Relaxed surfaces of Pt5ZnAs (P4/mmm)

Miller indices refer to the conventional cell with roughly a = 3.9 Å, c = 7.0 Å. A slab's termination, or an adsorbate's site, needn't be the most stable one. Unless it was free, the lattice is the bulk crystal's, which may come from another functional.

A (001) slab (4 As, 20 Pt and 4 Zn atoms), relaxed in r2SCAN:
28
Lattice="5.5461 0 0 0 5.5461 0 0 0 28.4809" pbc="T T F"
As 0 0 7.352
Pt 1.431 1.431 8.731
Pt 4.115 1.431 8.731
Pt 1.431 4.115 8.731
Pt 4.115 4.115 8.731
Zn 2.773 0 10.647
Zn 0 2.773 10.647
Pt 0 0 10.659
Pt 2.773 2.773 10.697
Pt 1.376 1.376 12.639
Pt 4.17 1.376 12.639
Pt 1.376 4.17 12.639
Pt 4.17 4.17 12.639
As 2.773 2.773 14.209
As 0 0 14.272
Pt 1.397 1.397 15.841
Pt 4.149 1.397 15.841
Pt 1.397 4.149 15.841
Pt 4.149 4.149 15.841
Pt 0 0 17.784
Zn 2.773 0 17.834
Zn 0 2.773 17.834
Pt 2.773 2.773 17.822
Pt 1.342 1.342 19.75
Pt 4.204 1.342 19.75
Pt 1.342 4.204 19.75
Pt 4.204 4.204 19.75
As 2.773 2.773 21.129

A (001) slab (2 As, 10 Pt and 2 Zn atoms), relaxed in r2SCAN with the first 7 atoms held:
14
Lattice="3.9217 0 0 0 3.9217 0 0 0 26.8843" pbc="T T F"
Pt 0 0 10.675
Zn 1.961 1.961 10.675
Pt 1.961 0 12.644
Pt 0 1.961 12.644
As 0 0 14.24
Pt 1.961 0 15.837
Pt 0 1.961 15.837
As 0 0 7.19
Pt 1.961 0 8.688
Pt 0 1.961 8.688
Pt 0 0 17.795
Zn 1.961 1.961 17.812
Pt 1.961 0 19.672
Pt 0 1.961 19.672

A (113) slab (12 As, 60 Pt and 12 Zn atoms), relaxed in r2SCAN:
84
Lattice="11.0923 0 0 2.7731 10.9569 0 0 0 25.0479" pbc="T T F"
As 11.109 2.705 7.098
Pt 1.476 4.606 7.674
Pt 4.183 4.618 7.666
Pt 6.894 4.591 7.652
Pt 9.612 4.579 7.656
Pt 8.288 6.817 8.081
Zn 11.091 6.798 8.057
Pt 2.795 6.864 8.055
Zn 5.542 6.875 8.117
Pt 9.734 9.021 8.638
Pt 4.208 9.121 8.718
Pt 6.891 9.093 8.692
Pt 12.442 9.06 8.68
As 8.245 0.219 8.751
As 2.829 0.262 8.804
Pt 9.701 2.221 9.091
Pt 1.388 2.263 9.136
Pt 6.914 2.328 9.198
Pt 4.185 2.352 9.215
Pt 5.558 4.593 9.944
Zn 8.303 4.597 9.946
Pt 11.067 4.509 9.958
Zn 2.787 4.61 9.951
Pt 12.48 6.891 10.439
Pt 9.7 6.897 10.459
Pt 4.146 6.951 10.497
Pt 6.944 6.953 10.517
As 2.761 9.085 10.691
As 8.338 9.093 10.667
Pt 1.394 0.219 10.948
Pt 6.94 0.219 10.927
Pt 9.679 0.19 10.891
Pt 4.165 0.23 10.957
Pt 8.351 2.487 11.641
Zn 11.088 2.468 11.628
Pt 2.766 2.499 11.663
Zn 5.556 2.497 11.656
Pt 1.381 4.831 12.283
Pt 4.169 4.814 12.279
Pt 6.929 4.806 12.288
Pt 9.704 4.833 12.302
As 11.102 6.977 12.497
As 5.536 6.944 12.551
Pt 6.934 9.088 12.746
Pt 4.165 9.09 12.765
Pt 9.709 9.115 12.76
Pt 12.469 9.107 12.769
Zn 2.777 0.496 13.42
Pt 5.514 0.477 13.407
Zn 8.31 0.467 13.392
Pt 11.1 0.466 13.385
Pt 1.379 2.745 14.1
Pt 6.925 2.745 14.121
Pt 9.701 2.734 14.091
Pt 4.186 2.774 14.157
As 2.785 4.836 14.357
As 8.3 4.828 14.381
Pt 9.694 6.968 14.53
Pt 4.158 7.03 14.609
Pt 6.938 7.024 14.589
Pt 12.492 6.971 14.551
Zn 2.759 9.311 15.097
Zn 8.335 9.324 15.102
Pt 11.081 9.328 15.104
Pt 5.571 9.412 15.09
Pt 9.681 0.612 15.833
Pt 6.952 0.636 15.85
Pt 1.386 0.701 15.912
Pt 4.165 0.743 15.957
As 11.036 2.702 16.243
As 5.62 2.745 16.297
Pt 1.338 4.8 16.33
Pt 9.747 4.828 16.355
Pt 4.197 4.861 16.368
Pt 6.904 4.9 16.41
Zn 11.097 7.046 16.931
Pt 2.751 7.057 16.993
Zn 5.547 7.123 16.991
Pt 8.351 7.104 16.967
Pt 4.07 9.315 17.373
Pt 7.027 9.342 17.392
Pt 9.744 9.33 17.396
Pt 12.455 9.303 17.382
As 2.756 0.259 17.95
